Relaxed surfaces of Zn4Se3S (P-43m)

Miller indices refer to the conventional cell with roughly a = 5.7 Å. A slab's termination, or an adsorbate's site, needn't be the most stable one. Unless it was free, the lattice is the bulk crystal's, which may come from another functional.

A (100) slab with SSeZn2 beyond the crystal's formula (3 S, 7 Se and 10 Zn atoms), relaxed in r2SCAN+rVV10:
20
Lattice="5.5724 0 0 0 5.5724 0 0 0 27.7974" pbc="T T F"
Zn 1.361 4.213 8.104
Se 2.946 2.63 8.162
S 5.436 0.138 8.35
Zn 1.383 1.398 9.66
Zn 4.177 4.192 9.663
Se 0.006 2.801 11.113
Se 2.771 5.569 11.113
Zn 4.221 1.351 12.528
Zn 1.352 4.221 12.554
S 5.563 0 13.899
Se 2.795 2.786 13.899
Zn 1.352 1.351 15.243
Zn 4.221 4.221 15.269
Se 2.771 0.004 16.685
Se 0.006 2.772 16.684
Zn 4.177 1.381 18.134
Zn 1.383 4.175 18.137
S 5.436 5.435 19.448
Se 2.946 2.942 19.635
Zn 1.361 1.359 19.693

A (100) slab with S2Zn2 beyond the crystal's formula (6 S, 12 Se and 18 Zn atoms), relaxed in r2SCAN+rVV10:
36
Lattice="5.5724 0 0 0 11.1448 0 0 0 27.7974" pbc="T T F"
Se 2.594 8.187 8.068
Zn 4.241 9.711 8.064
S 5.468 5.555 8.152
S 0.174 0.09 8.319
Zn 4.175 6.826 9.44
Zn 1.431 9.64 9.627
Zn 1.009 4.735 9.794
Zn 4.592 1.069 9.985
Se 0.06 2.857 11.122
Se 2.796 5.61 11.118
Se 5.514 8.337 11.056
Se 2.771 11.138 11.089
Zn 1.342 6.97 12.52
Zn 4.236 9.771 12.531
Zn 1.364 1.378 12.562
Zn 4.197 4.243 12.555
S 0 0.01 13.899
Se 2.786 2.793 13.899
S 0 5.598 13.899
Se 2.786 8.384 13.899
Zn 4.208 1.378 15.236
Zn 1.375 4.243 15.243
Zn 4.231 6.97 15.277
Zn 1.337 9.771 15.267
Se 5.512 2.857 16.676
Se 2.776 5.61 16.679
Se 0.058 8.337 16.742
Se 2.802 11.138 16.709
Zn 0.98 1.069 17.813
Zn 4.563 4.735 18.003
Zn 4.141 9.64 18.17
Zn 1.397 6.826 18.358
S 5.398 0.09 19.478
S 0.105 5.555 19.645
Se 2.979 8.187 19.729
Zn 1.331 9.711 19.734

A (100) slab (4 S, 12 Se and 16 Zn atoms), relaxed in r2SCAN+rVV10:
32
Lattice="5.5724 0 0 0 11.1448 0 0 0 27.7974" pbc="T T F"
Se 2.616 8.186 8.2
Zn 4.194 9.782 8.192
S 0.13 0.136 8.376
Zn 1.383 9.76 9.675
Zn 4.596 1.139 10.147
Zn 3.743 7.243 10.149
Se 0.147 2.962 11.003
Se 2.662 5.389 11.006
Se 0.019 8.366 11.161
Se 2.764 11.134 11.157
Zn 1.291 1.504 12.534
Zn 4.223 4.214 12.464
Zn 1.408 6.759 12.53
Zn 4.218 9.791 12.632
S 0 0.052 13.899
Se 2.786 2.815 13.899
S 0 5.533 13.899
Se 2.786 8.295 13.899
Zn 1.354 9.791 15.165
Zn 4.282 1.504 15.264
Zn 1.349 4.214 15.334
Zn 4.164 6.759 15.267
Se 5.553 8.366 16.637
Se 2.808 11.134 16.641
Se 5.426 2.962 16.794
Se 2.911 5.389 16.792
Zn 1.83 7.243 17.648
Zn 0.976 1.139 17.65
Zn 4.19 9.76 18.123
S 5.442 0.136 19.422
Se 2.956 8.186 19.597
Zn 1.379 9.782 19.605

A (100) slab with S2Se2Zn2 beyond the crystal's formula (6 S, 14 Se and 18 Zn atoms), relaxed in r2SCAN+rVV10:
38
Lattice="5.5724 0 0 0 11.1448 0 0 0 27.7974" pbc="T T F"
Se 2.62 8.17 8.139
Zn 4.202 9.773 8.131
S 0.131 0.145 8.317
Se 3.394 3.434 8.293
S 5.053 5.004 8.46
Zn 1.392 9.758 9.627
Zn 4.329 1.538 9.653
Zn 1.394 4.191 9.717
Zn 4.057 6.809 9.651
Se 2.83 0.059 11.003
Se 5.534 8.3 11.009
Se 0.103 2.765 11.223
Se 2.697 5.595 11.228
Zn 4.219 9.789 12.437
Zn 4.221 4.213 12.55
Zn 1.393 1.259 12.588
Zn 1.308 7.004 12.592
Se 2.786 2.749 13.899
S 0 5.594 13.899
Se 2.786 8.444 13.899
S 0 11.054 13.899
Zn 4.18 1.259 15.21
Zn 1.351 4.213 15.248
Zn 4.264 7.004 15.206
Zn 1.353 9.789 15.361
Se 5.469 2.765 16.575
Se 2.875 5.595 16.569
Se 2.742 0.059 16.794
Se 0.039 8.3 16.789
Zn 1.243 1.538 18.145
Zn 4.178 4.191 18.081
Zn 1.515 6.809 18.146
Zn 4.181 9.758 18.17
S 0.519 5.004 19.338
S 5.442 0.145 19.48
Se 2.178 3.434 19.505
Se 2.952 8.17 19.658
Zn 1.37 9.773 19.667

A (100) slab with Se2Zn2 beyond the crystal's formula (2 S, 8 Se and 10 Zn atoms), relaxed in r2SCAN+rVV10:
20
Lattice="5.5724 0 0 0 5.5724 0 0 0 27.9447" pbc="T T F"
Zn 4.134 4.128 8.176
Se 2.61 0.187 8.325
Se 0.196 2.604 8.325
Zn 4.236 1.341 9.807
Zn 1.349 4.228 9.81
Se 2.811 2.8 11.173
S 5.566 5.56 11.199
Zn 1.37 1.36 12.522
Zn 4.222 4.212 12.562
Se 2.783 0 13.972
Se 0.024 2.786 13.972
Zn 4.222 1.361 15.383
Zn 1.37 4.213 15.423
S 5.566 0.012 16.745
Se 2.811 2.772 16.771
Zn 1.349 1.344 18.134
Zn 4.236 4.231 18.138
Se 0.196 2.968 19.619
Se 2.61 5.385 19.619
Zn 4.134 1.445 19.768

A (210) slab (10 S, 30 Se and 40 Zn atoms), relaxed in r2SCAN+rVV10:
80
Lattice="11.1448 0 0 0 12.4603 0 0 0 26.4003" pbc="T T F"
Se 2.788 1.116 6.703
S 10.945 7.292 6.887
Zn 1.853 2.84 7.878
Se 8.486 4.981 7.948
Zn 10.261 9.066 7.921
Se 2.889 4.98 7.998
Se 0.111 11.221 8.017
Se 5.793 11.358 7.976
Zn 4.039 10.022 8.411
Zn 4.121 0.663 8.535
Zn 1.177 6.592 8.452
Zn 6.827 3.593 8.608
Zn 10.161 0.446 9.198
Zn 7.397 6.651 9.253
S 0.017 2.503 9.401
Se 2.612 8.619 9.481
Se 8.336 8.802 9.458
S 5.362 2.431 9.677
Zn 9.802 4.335 9.992
Zn 3.972 4.403 10.027
Zn 1.241 10.615 10.079
Zn 6.809 10.637 10.063
Se 2.797 12.44 10.641
Se 8.307 0.03 10.676
Se 0 6.239 10.682
Se 5.53 6.226 10.703
Zn 1.366 1.869 11.231
Zn 9.766 8.143 11.343
Zn 4.154 8.184 11.334
Zn 6.887 1.886 11.409
Se 8.341 3.763 11.915
S 5.517 9.989 11.917
Se 2.707 3.754 11.991
S 11.096 9.984 11.952
Zn 4.146 11.796 12.547
Zn 1.265 5.6 12.645
Zn 9.726 11.782 12.558
Zn 6.882 5.583 12.657
Se 11.093 1.264 13.122
Se 2.749 7.472 13.198
Se 8.322 7.481 13.202
Se 5.52 1.228 13.279
Zn 1.31 9.37 13.743
Zn 4.154 3.171 13.842
Zn 6.837 9.352 13.756
Zn 9.718 3.157 13.853
S 5.523 4.969 14.448
Se 8.279 11.199 14.409
S 11.09 4.963 14.484
Se 2.769 11.189 14.485
Zn 1.315 0.606 14.992
Zn 4.194 6.809 15.057
Zn 9.726 6.768 15.066
Zn 6.938 0.623 15.169
Se 2.735 2.462 15.725
Se 5.572 8.713 15.718
Se 11.102 8.727 15.697
Se 8.37 2.512 15.76
Zn 1.237 4.315 16.338
Zn 6.814 4.338 16.321
Zn 9.544 10.549 16.374
Zn 4.229 10.618 16.408
S 10.934 0.061 16.723
Se 2.763 6.15 16.942
Se 8.184 6.334 16.92
S 5.589 12.449 16.999
Zn 1.825 8.301 17.148
Zn 4.589 2.046 17.202
Zn 1.255 11.359 17.792
Zn 9.693 1.829 17.865
Zn 6.749 8.361 17.948
Zn 9.611 4.931 17.989
Se 0.221 3.595 18.425
Se 5.683 3.732 18.384
Se 8.461 9.972 18.403
Zn 4.688 5.886 18.479
Se 2.913 9.971 18.453
Zn 7.425 12.112 18.522
S 5.372 7.66 19.513
Se 8.36 1.376 19.698

A (331) slab (9 S, 27 Se and 36 Zn atoms), relaxed in r2SCAN+rVV10 with the first 24 atoms held:
72
Lattice="7.8806 0 0 3.9403 17.1754 0 0 0 24.546" pbc="T T F"
Zn 7.881 17.151 10.805
Zn 2.022 8.624 10.873
Zn 5.858 8.624 10.873
Zn 3.94 17.128 10.907
Se 1.97 1.356 11.184
Se 5.91 1.356 11.184
S 3.94 9.944 11.184
Se 7.881 9.944 11.184
Zn 3.94 5.4 12.084
Zn 7.881 5.376 12.185
Zn 5.858 14.047 12.151
Zn 9.903 14.047 12.151
Se 1.97 6.78 12.462
Se 5.91 6.78 12.462
S 3.94 15.367 12.462
Se 7.881 15.367 12.462
Zn 1.918 2.296 13.43
Zn 5.963 2.296 13.43
Zn 3.94 10.824 13.362
Zn 7.881 10.8 13.463
Se 3.94 3.616 13.741
S 7.881 3.616 13.741
Se 5.91 12.204 13.741
Se 9.851 12.204 13.741
Se 2.016 2.458 7.122
Se 5.865 2.458 7.122
Se 3.94 11.057 7.137
S 7.881 10.972 7.256
Zn 3.94 1.17 7.532
Zn 7.881 1.324 7.512
Zn 5.943 9.879 7.491
Zn 9.818 9.879 7.491
Se 1.994 7.68 8.455
Se 5.887 7.68 8.455
Se 3.94 16.291 8.451
S 7.881 16.274 8.504
Zn 3.94 6.381 8.846
Zn 5.96 15.089 8.787
Zn 9.801 15.089 8.787
Zn 7.881 6.487 8.878
Zn 2.036 3.107 9.505
Zn 5.845 3.107 9.505
Zn 7.881 11.675 9.5
Zn 3.94 11.605 9.555
S 3.94 4.431 9.885
Se 7.881 4.412 9.893
Se 5.9 13.042 9.868
Se 9.861 13.042 9.868
Zn 3.94 16.124 14.815
Se 1.956 0.403 14.935
Se 5.924 0.403 14.935
Zn 1.916 7.625 14.897
Zn 5.965 7.625 14.897
Se 3.94 8.992 14.919
S 7.881 8.988 14.9
Zn 7.881 16.163 14.91
Zn 7.881 4.564 16.089
Zn 3.94 4.626 16.166
Zn 5.951 13.213 16.182
Zn 9.811 13.213 16.182
S 7.881 14.443 16.323
Se 1.944 5.92 16.492
Se 5.937 5.92 16.492
Se 3.94 14.502 16.496
Zn 7.881 10.35 16.765
Zn 3.94 10.461 16.839
Zn 1.994 1.87 16.86
Zn 5.886 1.87 16.86
S 3.94 2.743 17.543
Se 7.881 2.747 17.74
Se 5.95 11.3 17.709
Se 9.811 11.3 17.709
